Relaxed point defects in LaZnSbO (R-3m)

Each is one defect in a periodic cell, named by the atoms that it adds and removes. Nearby atoms may have rearranged, and its site needn't be the most stable one. Unless it was free, the lattice is the bulk crystal's, which may come from another functional.

One interstitial La atom (La15O14Sb14Zn14, charge +1), relaxed in r2SCAN:
57
Lattice="-10.6787 -3.6992 0 -8.543 7.3984 0 -2.1357 -1.2331 -11.1993" pbc="T T T"
O -10.676 -3.665 -10.371
O -17.073 0.003 -10.393
O -12.819 0.035 -10.359
O -8.562 -0.009 -10.383
O -4.282 -0.041 -10.367
O -14.941 3.712 -10.36
O -10.705 3.705 -10.354
La -12.805 -2.463 -9.797
La -8.561 -2.449 -9.792
La -19.236 1.205 -9.81
La -10.68 1.236 -9.787
La -6.394 1.213 -9.819
La -14.946 1.261 -9.789
La -12.819 4.944 -9.798
Sb -10.725 -1.262 -7.488
Sb -6.552 -1.228 -7.471
Sb -14.953 -1.146 -7.536
Sb -8.425 2.345 -7.53
Sb -17.205 2.374 -7.542
Sb -10.535 6.191 -7.481
Sb -12.793 2.377 -7.394
Zn -4.269 0.11 -6.927
Zn -15.138 3.571 -6.811
Zn -10.436 3.629 -6.76
Zn -10.61 -3.659 -6.482
Zn -12.806 -0.075 -6.487
Zn -8.658 -0.038 -6.488
Zn -6.405 3.668 -6.529
La -12.814 4.937 -5.634
Zn -14.954 -1.158 -4.787
Zn -10.68 -1.199 -4.751
Zn -17.147 2.426 -4.8
Zn -8.43 2.513 -4.781
Zn -6.654 -1.157 -4.517
Zn -10.487 6.292 -4.449
Zn -12.813 2.361 -4.337
Sb -4.292 0.092 -3.876
Sb -15.094 3.676 -3.787
Sb -10.535 3.698 -3.794
Sb -6.36 3.731 -3.788
Sb -10.55 -3.604 -3.735
Sb -12.809 -0.083 -3.738
Sb -8.664 0.127 -3.742
La -8.526 -2.43 -1.458
La -14.962 1.236 -1.478
La -6.41 1.236 -1.484
La -2.14 1.207 -1.482
La -12.81 4.93 -1.467
La -8.526 4.924 -1.476
La -10.696 1.256 -1.445
O -10.692 -1.237 -0.88
O -6.384 -1.229 -0.914
O -17.089 2.437 -0.896
O -4.272 2.439 -0.906
O -12.806 2.512 -0.902
O -8.528 2.48 -0.886
O -10.684 6.162 -0.91

One interstitial La atom (La15O14Sb14Zn14, charge +2, atomic moments summing to 0.5 μB), relaxed in r2SCAN:
57
Lattice="-10.6787 -3.6992 0 -8.543 7.3984 0 -2.1357 -1.2331 -11.1993" pbc="T T T"
O -10.679 -3.669 -10.369
O -17.076 0.007 -10.396
O -12.821 0.029 -10.364
O -8.553 -0.014 -10.382
O -4.277 -0.045 -10.357
O -14.943 3.724 -10.356
O -10.706 3.715 -10.356
La -12.804 -2.455 -9.791
La -8.562 -2.452 -9.793
La -19.236 1.208 -9.82
La -10.678 1.233 -9.792
La -6.388 1.215 -9.821
La -14.961 1.263 -9.804
La -12.814 4.927 -9.805
Sb -10.705 -1.235 -7.5
Sb -14.953 -1.111 -7.538
Sb -17.23 2.385 -7.54
Sb -8.407 2.364 -7.537
Sb -6.526 -1.218 -7.44
Sb -12.799 2.368 -7.412
Sb -10.562 6.213 -7.443
Zn -4.277 0.17 -6.882
Zn -15.14 3.569 -6.845
Zn -10.448 3.619 -6.815
Zn -10.612 -3.613 -6.475
Zn -12.795 -0.075 -6.48
Zn -8.648 -0.009 -6.486
Zn -6.4 3.688 -6.508
La -12.814 4.934 -5.635
Zn -14.965 -1.156 -4.793
Zn -10.685 -1.221 -4.769
Zn -17.15 2.383 -4.799
Zn -8.435 2.479 -4.788
Zn -6.637 -1.151 -4.459
Zn -12.808 2.299 -4.38
Zn -10.491 6.296 -4.419
Sb -4.287 0.101 -3.858
Sb -15.068 3.654 -3.83
Sb -10.556 3.687 -3.831
Sb -6.38 3.704 -3.773
Sb -10.534 -3.615 -3.733
Sb -12.808 -0.118 -3.731
Sb -8.678 0.107 -3.736
La -8.528 -2.434 -1.452
La -14.961 1.229 -1.479
La -6.412 1.24 -1.477
La -2.125 1.21 -1.466
La -12.815 4.945 -1.462
La -8.525 4.923 -1.477
La -10.7 1.258 -1.445
O -10.688 -1.234 -0.875
O -6.382 -1.242 -0.914
O -17.088 2.44 -0.902
O -4.266 2.446 -0.903
O -12.811 2.518 -0.913
O -8.533 2.485 -0.888
O -10.687 6.149 -0.912

One interstitial Zn atom (La14O14Sb14Zn15, charge +2), loosely relaxed in r2SCAN:
57
Lattice="-10.6787 -3.6992 0 -8.543 7.3984 0 -2.1357 -1.2331 -11.1993" pbc="T T T"
O -10.683 -3.682 -10.358
O -17.085 0.006 -10.384
O -12.82 0.036 -10.363
O -8.535 -0.016 -10.369
O -4.262 -0.012 -10.354
O -14.951 3.71 -10.367
O -10.691 3.708 -10.364
La -12.796 -2.469 -9.769
La -8.536 -2.476 -9.779
La -19.219 1.202 -9.796
La -14.963 1.246 -9.791
La -10.672 1.217 -9.78
La -6.364 1.214 -9.796
La -12.804 4.914 -9.798
Sb -10.634 -1.268 -7.473
Sb -14.889 -1.204 -7.485
Sb -17.139 2.393 -7.489
Sb -8.445 2.354 -7.519
Sb -6.366 -1.276 -7.423
Sb -12.793 2.408 -7.433
Sb -10.611 6.142 -7.441
Zn -10.507 3.612 -6.699
Zn -4.208 0.078 -6.608
Zn -15.048 3.596 -6.629
Zn -10.633 -3.68 -6.494
Zn -12.735 -0.057 -6.49
Zn -8.523 -0.061 -6.49
Zn -6.373 3.652 -6.549
Zn -12.759 4.839 -5.933
Zn -8.564 2.508 -4.767
Zn -15.021 -1.159 -4.705
Zn -10.698 -1.196 -4.705
Zn -17.15 2.475 -4.71
Zn -6.492 -1.149 -4.565
Zn -10.663 6.278 -4.574
Zn -12.89 2.418 -4.549
Sb -10.717 3.754 -3.87
Sb -12.851 -0.018 -3.755
Sb -8.613 0.09 -3.758
Sb -4.304 0.078 -3.803
Sb -15.018 3.743 -3.813
Sb -6.467 3.745 -3.789
Sb -10.669 -3.63 -3.749
La -8.556 -2.442 -1.454
La -14.968 1.241 -1.488
La -2.13 1.235 -1.464
La -10.708 1.269 -1.464
La -6.407 1.251 -1.47
La -8.556 4.942 -1.481
La -12.833 4.958 -1.481
O -6.405 -1.253 -0.887
O -10.679 -1.209 -0.865
O -17.093 2.441 -0.887
O -12.822 2.495 -0.896
O -8.54 2.479 -0.881
O -4.258 2.459 -0.887
O -10.687 6.155 -0.892

O in place of one La atom (La13O15Sb14Zn14, charge -3), loosely relaxed in r2SCAN:
56
Lattice="-10.6787 -3.6992 0 -8.543 7.3984 0 -2.1357 -1.2331 -11.1993" pbc="T T T"
O -14.903 -2.883 -10.424
O -15.636 3.221 -10.414
O -10.127 3.4 -10.403
O -10.629 -3.713 -10.292
O -17.083 -0.021 -10.291
O -12.731 -0.011 -10.307
O -8.571 0.008 -10.304
La -8.559 -2.536 -9.716
La -12.766 -2.395 -9.724
La -14.969 1.145 -9.725
La -19.147 1.212 -9.73
La -10.599 1.201 -9.709
La -6.378 1.258 -9.731
Sb -6.285 -1.311 -7.587
Sb -12.774 2.508 -7.5
Sb -10.706 6.099 -7.522
Sb -10.62 -1.268 -7.336
Sb -14.903 -1.243 -7.319
Sb -8.501 2.431 -7.335
Sb -17.085 2.457 -7.284
Zn -8.376 -0.081 -6.593
Zn -4.237 -0.044 -6.573
Zn -12.743 0.079 -6.551
Zn -14.891 3.702 -6.58
Zn -10.763 -3.758 -6.498
Zn -10.657 3.696 -6.536
Zn -6.37 3.69 -6.485
Zn -6.42 -1.244 -4.822
Zn -12.794 2.436 -4.716
Zn -10.675 6.156 -4.74
Zn -14.942 -1.266 -4.586
Zn -10.652 -1.275 -4.585
Zn -8.586 2.472 -4.581
Zn -17.098 2.479 -4.539
Sb -8.508 -0.01 -3.776
Sb -4.285 -0.046 -3.8
Sb -14.912 3.719 -3.76
Sb -10.722 -3.723 -3.653
Sb -12.793 -0.015 -3.728
Sb -10.704 3.736 -3.696
Sb -6.404 3.694 -3.691
La -8.528 -2.451 -1.423
La -14.893 1.233 -1.442
La -10.634 1.208 -1.446
La -6.367 1.186 -1.417
La -8.387 4.848 -1.374
La -2.223 1.266 -1.348
La -12.894 4.97 -1.346
O -10.783 6.204 -0.971
O -10.468 -1.168 -0.862
O -6.483 -1.179 -0.874
O -12.754 2.257 -0.858
O -8.527 2.397 -0.875
O -16.992 2.492 -0.877
O -4.371 2.508 -0.881
O -3.389 -0.518 -0.23

O in place of one La atom (La13O15Sb14Zn14, charge -5), loosely relaxed in r2SCAN:
56
Lattice="-10.6787 -3.6992 0 -8.543 7.3984 0 -2.1357 -1.2331 -11.1993" pbc="T T T"
O -4.334 0.721 -10.364
O -15.511 3.33 -10.354
O -10.095 3.303 -10.421
O -10.605 -3.613 -10.248
O -17.108 -0.022 -10.249
O -12.891 0.001 -10.249
O -8.598 -0.014 -10.244
La -12.838 -2.498 -9.764
La -19.259 1.254 -9.779
La -8.576 -2.521 -9.718
La -15.011 1.16 -9.72
La -10.675 1.155 -9.731
La -6.49 1.299 -9.724
Sb -6.299 -1.326 -7.604
Sb -10.791 6.071 -7.541
Sb -10.696 -1.277 -7.397
Sb -12.829 2.443 -7.417
Sb -14.967 -1.237 -7.281
Sb -17.126 2.403 -7.348
Sb -8.55 2.433 -7.325
Zn -10.799 -3.788 -6.622
Zn -8.425 -0.117 -6.622
Zn -14.956 3.688 -6.574
Zn -4.285 -0.028 -6.543
Zn -10.717 3.675 -6.51
Zn -12.799 0.017 -6.433
Zn -6.437 3.677 -6.355
Zn -6.417 -1.245 -4.817
Zn -10.766 6.156 -4.769
Zn -10.735 -1.218 -4.665
Zn -17.139 2.449 -4.598
Zn -12.858 2.379 -4.591
Zn -8.65 2.426 -4.575
Zn -4.428 2.496 -4.515
Sb -10.762 -3.694 -3.854
Sb -8.557 -0.061 -3.805
Sb -4.326 -0.006 -3.757
Sb -14.993 3.718 -3.781
Sb -10.743 3.738 -3.709
Sb -12.876 -0.091 -3.648
Sb -6.577 3.743 -3.586
La -8.723 -2.55 -1.363
La -14.955 1.185 -1.411
La -10.702 1.223 -1.412
La -6.479 1.203 -1.392
La -12.924 4.917 -1.355
La -1.975 0.999 -1.201
La -8.726 5.299 -1.219
O -10.972 6.074 -0.987
O -10.535 -1.023 -0.875
O -12.838 2.343 -0.858
O -16.772 2.542 -0.862
O -6.393 -1.143 -0.847
O -8.608 2.103 -0.811
O -4.545 2.526 -0.815
O -10.693 -3.695 -0.364

Sb in place of one O atom (La14O13Sb15Zn14, charge -1), loosely relaxed in r2SCAN:
56
Lattice="-10.6787 -3.6992 0 -8.543 7.3984 0 -2.1357 -1.2331 -11.1993" pbc="T T T"
O -16.145 3.021 -10.6
O -9.77 3.311 -10.503
O -10.766 -3.589 -10.353
O -12.768 0.018 -10.366
O -17.029 -0.06 -10.346
O -8.514 -0.002 -10.344
O -4.249 0.264 -10.201
La -8.666 -2.509 -9.797
La -14.969 1.23 -9.81
La -18.988 1.273 -9.838
La -10.568 1.269 -9.8
La -12.781 -2.307 -9.744
La -6.469 1.301 -9.739
La -12.699 5.553 -8.999
Sb -12.74 2.622 -7.633
Sb -14.914 -1.138 -7.438
Sb -10.654 -1.105 -7.403
Sb -17.054 2.588 -7.401
Sb -8.509 2.635 -7.424
Sb -6.492 -1.009 -7.279
Sb -10.42 6.409 -7.245
Zn -14.875 3.832 -6.718
Zn -17.015 0.115 -6.591
Zn -12.799 0.187 -6.622
Zn -8.635 0.239 -6.468
Zn -10.649 3.86 -6.55
Zn -4.19 0.137 -6.365
Zn -10.454 -3.47 -6.305
Zn -12.832 2.409 -4.85
Zn -17.278 2.303 -4.702
Zn -4.206 2.317 -4.702
Zn -8.589 2.418 -4.689
Zn -10.682 -1.368 -4.597
Zn -6.449 -1.314 -4.508
Zn -10.716 6.078 -4.502
Sb -15.088 3.521 -3.999
Sb -12.798 -0.046 -3.866
Sb -6.344 3.535 -3.854
Sb -8.589 -0.043 -3.766
Sb -10.74 3.618 -3.822
Sb -4.277 -0.098 -3.667
Sb -10.752 -3.802 -3.608
La -13.376 4.598 -1.584
La -8.65 -2.436 -1.476
La -14.9 1.15 -1.52
La -6.395 1.154 -1.469
La -10.65 1.297 -1.481
La -8.109 4.721 -1.511
La -2.144 1.407 -1.39
O -6.625 -1.166 -0.97
O -12.841 2.234 -0.984
O -16.849 2.568 -0.973
O -10.716 -1.164 -0.885
O -8.463 2.334 -0.948
O -4.24 2.488 -0.877
Sb -10.824 5.721 -0.555

Sb in place of one La atom (La13O14Sb15Zn14, charge -2), loosely relaxed in r2SCAN:
56
Lattice="-10.6787 -3.6992 0 -8.543 7.3984 0 -2.1357 -1.2331 -11.1993" pbc="T T T"
O -4.231 0.581 -10.386
O -10.113 3.379 -10.437
O -10.625 -3.627 -10.318
O -17.064 0.003 -10.318
O -12.875 -0.009 -10.333
O -8.652 0.003 -10.324
O -15.081 3.599 -10.303
Sb -5.152 -2.178 -9.984
La -8.594 -2.416 -9.756
La -6.414 1.202 -9.756
La -12.788 -2.407 -9.746
La -19.167 1.206 -9.746
La -14.932 1.19 -9.736
La -10.651 1.232 -9.731
Sb -12.817 2.517 -7.482
Sb -10.713 6.141 -7.534
Sb -10.717 -1.233 -7.365
Sb -6.394 -1.241 -7.391
Sb -17.088 2.512 -7.377
Sb -8.493 2.478 -7.397
Sb -14.94 -1.195 -7.348
Zn -8.565 0.011 -6.58
Zn -4.229 0.019 -6.592
Zn -10.669 3.706 -6.626
Zn -10.759 -3.726 -6.528
Zn -17.066 0.056 -6.486
Zn -12.807 0.108 -6.494
Zn -14.916 3.696 -6.508
Zn -10.666 6.13 -4.77
Zn -12.805 2.365 -4.729
Zn -10.7 -1.294 -4.594
Zn -6.382 -1.304 -4.583
Zn -8.553 2.441 -4.644
Zn -17.129 2.473 -4.6
Zn -4.308 2.461 -4.603
Sb -8.528 -0.038 -3.803
Sb -4.25 -0.027 -3.775
Sb -14.924 3.637 -3.753
Sb -10.701 3.679 -3.808
Sb -10.729 -3.736 -3.692
Sb -12.823 -0.058 -3.68
Sb -6.439 3.702 -3.699
La -10.664 1.219 -1.466
La -12.815 4.923 -1.496
La -8.54 -2.465 -1.439
La -14.953 1.238 -1.435
La -6.41 1.19 -1.445
La -2.223 1.213 -1.366
La -8.573 4.902 -1.388
O -10.665 5.981 -0.959
O -10.546 -1.187 -0.874
O -6.433 -1.238 -0.895
O -8.626 2.36 -0.883
O -12.824 2.472 -0.851
O -4.351 2.466 -0.89
O -16.98 2.563 -0.866

Sb in place of one La atom (La13O14Sb15Zn14, charge -4), loosely relaxed in r2SCAN:
56
Lattice="-10.6787 -3.6992 0 -8.543 7.3984 0 -2.1357 -1.2331 -11.1993" pbc="T T T"
O -9.349 2.928 -10.716
O -15.043 -2.412 -10.562
O -15.495 3.344 -10.385
O -10.629 -3.626 -10.302
O -8.687 -0.083 -10.295
O -12.807 -0.026 -10.304
O -17.083 0.069 -10.312
Sb -12.035 5.277 -10.129
La -19.223 1.22 -9.799
La -14.983 1.166 -9.75
La -10.624 1.22 -9.75
La -6.556 1.408 -9.786
La -8.594 -2.516 -9.733
La -12.872 -2.423 -9.74
Sb -6.355 -1.177 -7.551
Sb -12.807 2.543 -7.506
Sb -10.708 -1.185 -7.358
Sb -17.095 2.487 -7.351
Sb -10.721 6.177 -7.428
Sb -14.958 -1.18 -7.301
Sb -8.567 2.517 -7.319
Zn -8.468 -0.008 -6.562
Zn -14.916 3.786 -6.639
Zn -10.697 -3.663 -6.547
Zn -4.281 0.038 -6.498
Zn -12.819 0.146 -6.482
Zn -10.721 3.743 -6.496
Zn -6.424 3.747 -6.456
Zn -6.466 -1.259 -4.783
Zn -12.855 2.311 -4.747
Zn -10.738 -1.302 -4.603
Zn -8.617 2.408 -4.594
Zn -4.343 2.402 -4.583
Zn -17.112 2.451 -4.594
Zn -10.771 6.08 -4.572
Sb -8.585 -0.066 -3.761
Sb -14.925 3.678 -3.812
Sb -10.751 -3.77 -3.726
Sb -12.876 -0.107 -3.669
Sb -4.347 -0.055 -3.713
Sb -10.764 3.616 -3.727
Sb -6.477 3.681 -3.694
La -8.547 -2.461 -1.425
La -14.984 1.235 -1.449
La -10.732 1.174 -1.431
La -6.492 1.223 -1.415
La -2.113 1.242 -1.25
La -12.826 4.912 -1.348
La -8.507 4.866 -1.334
O -10.737 6.029 -1.085
O -10.565 -1.24 -0.904
O -6.427 -1.177 -0.884
O -8.725 2.346 -0.908
O -12.809 2.36 -0.885
O -4.516 2.418 -0.881
O -16.884 2.636 -0.939

Sb in place of one La atom (La13O14Sb15Zn14, charge -6), loosely relaxed in r2SCAN:
56
Lattice="-10.6787 -3.6992 0 -8.543 7.3984 0 -2.1357 -1.2331 -11.1993" pbc="T T T"
O -14.968 -1.733 -10.689
Sb -4.379 -1.656 -10.614
O -15.792 3.044 -10.38
O -9.914 3.262 -10.422
O -10.66 -3.616 -10.263
O -8.495 -0.07 -10.257
O -17.235 0.001 -10.239
O -12.625 -0.044 -10.25
La -12.863 -2.369 -9.795
La -15.031 0.862 -9.796
La -6.357 1.242 -9.781
La -8.521 -2.561 -9.718
La -10.546 1.133 -9.73
La -19.189 1.265 -9.732
Sb -12.897 2.728 -7.903
Sb -10.729 6.244 -7.503
Sb -6.416 -1.139 -7.355
Sb -8.5 2.447 -7.408
Sb -10.733 -1.243 -7.292
Sb -17.15 2.513 -7.254
Sb -14.952 -1.246 -7.2
Zn -12.823 0.316 -6.758
Zn -10.726 3.726 -6.788
Zn -14.937 3.773 -6.628
Zn -8.564 0.009 -6.424
Zn -4.259 -0.045 -6.363
Zn -6.428 3.743 -6.426
Zn -10.792 -3.718 -6.298
Zn -12.889 2.516 -5.17
Zn -10.627 6.172 -4.762
Zn -8.587 2.432 -4.664
Zn -6.424 -1.172 -4.586
Zn -10.746 -1.308 -4.522
Zn -17.122 2.532 -4.489
Zn -4.287 2.419 -4.443
Sb -10.795 3.677 -4.022
Sb -12.821 0.2 -3.897
Sb -14.859 3.711 -3.793
Sb -8.599 0.006 -3.674
Sb -6.499 3.713 -3.664
Sb -4.175 -0.082 -3.587
Sb -10.766 -3.743 -3.494
La -12.79 -1.869 -1.481
La -8.507 -2.414 -1.389
La -6.344 1.14 -1.408
La -15.05 1.258 -1.413
La -10.619 1.456 -1.377
La -12.704 4.677 -1.187
La -8.716 4.757 -1.226
O -10.507 -1.179 -0.917
O -12.945 2.204 -0.915
O -8.369 2.208 -0.871
O -4.459 2.568 -0.928
O -6.504 -1.184 -0.835
O -16.89 2.663 -0.838
O -10.659 3.751 -0.751

Sb in place of one Zn atom (La14O14Sb15Zn13, charge +1), loosely relaxed in r2SCAN:
56
Lattice="-10.6787 -3.6992 0 -8.543 7.3984 0 -2.1357 -1.2331 -11.1993" pbc="T T T"
O -10.639 -3.667 -10.31
O -17.082 0.003 -10.336
O -12.824 -0.005 -10.318
O -8.562 0.021 -10.306
O -4.299 0.022 -10.341
O -14.94 3.7 -10.338
O -10.674 3.68 -10.345
La -12.819 4.929 -9.765
La -12.814 -2.485 -9.735
La -8.527 -2.464 -9.719
La -19.215 1.218 -9.746
La -14.952 1.227 -9.743
La -10.685 1.235 -9.719
La -6.404 1.235 -9.738
Sb -10.679 6.136 -7.603
Sb -6.419 -1.258 -7.452
Sb -14.946 -1.225 -7.442
Sb -10.674 -1.233 -7.442
Sb -17.063 2.434 -7.439
Sb -12.824 2.44 -7.441
Sb -8.518 2.432 -7.444
Zn -10.651 -3.703 -6.69
Zn -4.289 0.001 -6.697
Zn -10.663 3.662 -6.7
Zn -12.8 -0.02 -6.536
Zn -8.537 -0.021 -6.53
Zn -14.939 3.696 -6.544
Zn -6.408 3.682 -6.532
Zn -6.488 -1.262 -4.712
Zn -14.933 -1.159 -4.709
Zn -10.702 -1.16 -4.708
Zn -17.039 2.425 -4.702
Zn -12.868 2.482 -4.709
Zn -8.474 2.461 -4.712
Sb -10.698 6.164 -4.597
Sb -12.816 0.029 -3.75
Sb -8.557 0.024 -3.751
Sb -14.95 3.725 -3.753
Sb -10.513 -3.59 -3.73
Sb -4.448 0.101 -3.737
Sb -10.659 3.543 -3.708
Sb -6.401 3.715 -3.739
La -8.488 -2.443 -1.395
La -14.94 1.235 -1.442
La -10.681 1.191 -1.4
La -2.146 1.248 -1.431
La -6.446 1.265 -1.392
La -12.824 4.932 -1.43
La -8.523 4.936 -1.434
O -10.677 6.163 -0.869
O -10.674 -1.232 -0.84
O -6.396 -1.24 -0.833
O -17.067 2.464 -0.844
O -12.81 2.466 -0.846
O -8.537 2.465 -0.836
O -4.277 2.464 -0.846

La in place of one O atom (La15O13Sb14Zn14, charge +1), relaxed in r2SCAN:
56
Lattice="-10.6787 -3.6992 0 -8.543 7.3984 0 -2.1357 -1.2331 -11.1993" pbc="T T T"
O -4.269 0.215 -10.359
O -10.756 -3.703 -10.315
O -8.482 -0.052 -10.298
O -17.08 0.001 -10.277
O -12.782 0.087 -10.296
O -15.127 3.607 -10.317
O -10.546 3.604 -10.33
La -12.838 4.879 -9.93
La -8.559 -2.495 -9.711
La -12.804 -2.421 -9.726
La -19.196 1.204 -9.725
La -14.956 1.209 -9.707
La -10.659 1.211 -9.707
La -6.412 1.224 -9.713
Sb -10.742 6.106 -7.621
Sb -6.352 -1.282 -7.455
Sb -12.813 2.537 -7.474
Sb -14.918 -1.263 -7.391
Sb -10.652 -1.268 -7.39
Sb -17.119 2.432 -7.39
Sb -8.548 2.419 -7.38
Zn -12.772 0.058 -6.662
Zn -10.761 -3.748 -6.64
Zn -4.244 -0.03 -6.566
Zn -14.986 3.681 -6.565
Zn -10.652 3.707 -6.562
Zn -6.392 3.654 -6.595
Zn -8.482 -0.055 -6.509
Zn -10.691 6.169 -5.008
Zn -14.813 -1.217 -4.654
Zn -6.429 -1.208 -4.652
Zn -12.909 2.629 -4.708
Zn -10.666 -1.193 -4.636
Zn -17.18 2.363 -4.643
Zn -8.539 2.459 -4.626
Sb -12.759 0.177 -3.857
Sb -10.748 -3.702 -3.801
Sb -4.226 -0.007 -3.788
Sb -6.324 3.602 -3.801
Sb -15.112 3.717 -3.802
Sb -10.69 3.774 -3.791
Sb -8.539 0.02 -3.731
La -10.692 6.18 -1.868
La -12.806 -1.947 -1.452
La -8.678 -2.464 -1.404
La -6.33 1.12 -1.4
La -14.956 1.239 -1.425
La -10.617 1.379 -1.409
La -13.209 4.699 -1.445
La -8.156 4.688 -1.444
O -10.651 -1.029 -0.858
O -16.968 2.42 -0.855
O -4.306 2.583 -0.858
O -6.573 -1.316 -0.848
O -8.389 2.35 -0.843
O -12.874 2.369 -0.843

La in place of one O atom (La15O13Sb14Zn14, charge -1), relaxed in r2SCAN:
56
Lattice="-10.6787 -3.6992 0 -8.543 7.3984 0 -2.1357 -1.2331 -11.1993" pbc="T T T"
O -10.727 -3.678 -10.306
O -17.078 -0.001 -10.277
O -8.495 -0.035 -10.299
O -12.795 0.058 -10.3
O -4.281 0.234 -10.255
O -15.135 3.62 -10.239
O -10.456 3.563 -10.247
La -12.876 4.926 -9.84
La -8.565 -2.488 -9.713
La -12.818 -2.416 -9.725
La -19.185 1.2 -9.716
La -14.939 1.228 -9.71
La -10.665 1.23 -9.71
La -6.409 1.219 -9.707
Sb -10.734 6.114 -7.661
Sb -6.387 -1.271 -7.457
Sb -12.821 2.49 -7.474
Sb -14.931 -1.228 -7.396
Sb -10.66 -1.24 -7.408
Sb -17.091 2.431 -7.408
Sb -8.52 2.422 -7.39
Zn -10.74 -3.743 -6.692
Zn -12.784 0.038 -6.58
Zn -4.254 -0.012 -6.628
Zn -10.658 3.696 -6.63
Zn -8.5 -0.037 -6.485
Zn -14.962 3.692 -6.545
Zn -6.397 3.676 -6.52
Zn -10.692 6.162 -5.078
Zn -6.483 -1.247 -4.67
Zn -17.11 2.387 -4.65
Zn -12.891 2.537 -4.702
Zn -14.888 -1.187 -4.644
Zn -10.676 -1.159 -4.644
Zn -8.5 2.434 -4.632
Sb -10.672 -3.662 -3.914
Sb -4.322 0.017 -3.893
Sb -10.676 3.674 -3.896
Sb -12.79 0.101 -3.787
Sb -15.037 3.704 -3.779
Sb -8.548 0.011 -3.702
Sb -6.366 3.651 -3.74
La -10.684 6.175 -2.207
La -8.673 -2.477 -1.395
La -12.814 -2.137 -1.387
La -6.323 1.144 -1.399
La -14.945 1.235 -1.412
La -10.634 1.368 -1.415
La -13.097 4.782 -1.385
La -8.273 4.774 -1.37
O -6.554 -1.301 -0.84
O -10.656 -1.067 -0.849
O -16.963 2.447 -0.84
O -12.873 2.379 -0.834
O -8.415 2.359 -0.837
O -4.309 2.575 -0.845

La in place of one O atom (La15O13Sb14Zn14, charge -2, atomic moments summing to 0.4 μB), relaxed in r2SCAN:
56
Lattice="-10.6787 -3.6992 0 -8.543 7.3984 0 -2.1357 -1.2331 -11.1993" pbc="T T T"
O -10.705 -3.702 -10.293
O -8.513 -0.062 -10.283
O -17.104 0.028 -10.26
O -12.769 0.065 -10.295
O -10.355 3.495 -10.27
O -4.331 0.089 -10.218
O -15.116 3.681 -10.23
La -12.953 4.982 -9.845
La -8.578 -2.497 -9.714
La -12.846 -2.419 -9.741
La -19.173 1.19 -9.729
La -14.938 1.184 -9.73
La -10.651 1.207 -9.722
La -6.412 1.23 -9.713
Sb -10.736 6.097 -7.67
Sb -12.82 2.489 -7.514
Sb -10.682 -1.27 -7.421
Sb -6.418 -1.262 -7.434
Sb -14.941 -1.248 -7.409
Sb -17.076 2.419 -7.415
Sb -8.524 2.411 -7.371
Zn -10.734 -3.773 -6.69
Zn -12.795 0.037 -6.602
Zn -4.255 -0.036 -6.63
Zn -10.663 3.685 -6.621
Zn -8.542 -0.048 -6.466
Zn -14.947 3.691 -6.545
Zn -6.399 3.671 -6.511
Zn -10.682 6.162 -5.081
Zn -14.895 -1.179 -4.657
Zn -10.681 -1.139 -4.659
Zn -17.092 2.44 -4.655
Zn -12.864 2.56 -4.742
Zn -6.486 -1.218 -4.642
Zn -8.489 2.451 -4.601
Sb -10.663 -3.631 -3.925
Sb -4.31 0.039 -3.894
Sb -10.667 3.691 -3.878
Sb -12.794 0.122 -3.834
Sb -15 3.72 -3.785
Sb -8.563 0.024 -3.691
Sb -6.35 3.695 -3.746
La -10.662 6.224 -2.204
La -8.654 -2.508 -1.39
La -6.345 1.142 -1.397
La -14.881 1.205 -1.394
La -10.698 1.317 -1.401
La -13.074 4.819 -1.38
La -8.267 4.76 -1.366
La -12.827 -2.038 -1.333
O -8.423 2.348 -0.851
O -16.945 2.436 -0.857
O -6.556 -1.303 -0.841
O -10.565 -1.128 -0.842
O -12.894 2.493 -0.84
O -4.427 2.531 -0.837

La in place of one Sb atom (La15O14Sb13Zn14, charge +2), loosely relaxed in r2SCAN:
56
Lattice="-10.6787 -3.6992 0 -8.543 7.3984 0 -2.1357 -1.2331 -11.1993" pbc="T T T"
O -17.176 -0.034 -10.355
O -12.883 -0.024 -10.351
O -4.378 0.006 -10.394
O -10.741 3.674 -10.395
O -8.586 -0.024 -10.33
O -15.028 3.68 -10.344
O -10.845 -3.787 -10.234
La -12.931 -2.496 -9.881
La -19.279 1.17 -9.9
La -8.547 -2.506 -9.765
La -14.956 1.171 -9.769
La -10.698 1.225 -9.807
La -6.493 1.255 -9.779
La -12.882 4.887 -9.817
Sb -10.558 -1.111 -7.415
Sb -6.337 -1.12 -7.369
Sb -17.002 2.314 -7.414
Sb -12.689 2.475 -7.417
Sb -8.713 2.831 -7.384
Sb -14.773 -1.613 -7.335
Zn -3.643 -0.722 -7.125
La -11.363 -4.039 -6.896
Zn -10.971 4.404 -6.738
Zn -14.839 3.661 -6.627
Zn -12.856 -0.021 -6.456
Zn -8.451 0.379 -6.545
Zn -6.285 3.425 -6.508
Zn -8.564 -2.489 -6.025
Zn -12.91 2.406 -4.65
Zn -11.021 5.981 -4.727
Zn -10.869 -1.295 -4.624
Zn -6.455 -1.242 -4.583
Zn -17.265 2.383 -4.626
Zn -4.391 2.351 -4.641
Zn -8.715 2.464 -4.649
Sb -10.913 -3.792 -3.838
Sb -8.685 -0.061 -3.839
Sb -12.964 -0.036 -3.751
Sb -15.086 3.646 -3.829
Sb -6.523 3.625 -3.778
Sb -4.391 -0.043 -3.686
Sb -10.825 3.624 -3.694
La -8.642 -2.507 -1.455
La -15.022 1.192 -1.489
La -10.77 1.216 -1.482
La -6.491 1.182 -1.455
La -2.287 1.189 -1.488
La -12.89 4.89 -1.48
La -8.671 4.87 -1.515
O -17.147 2.46 -0.951
O -10.735 -1.302 -0.931
O -8.604 2.406 -0.887
O -4.376 2.459 -0.871
O -10.759 6.113 -0.873
O -6.58 -1.316 -0.828
O -12.904 2.391 -0.848
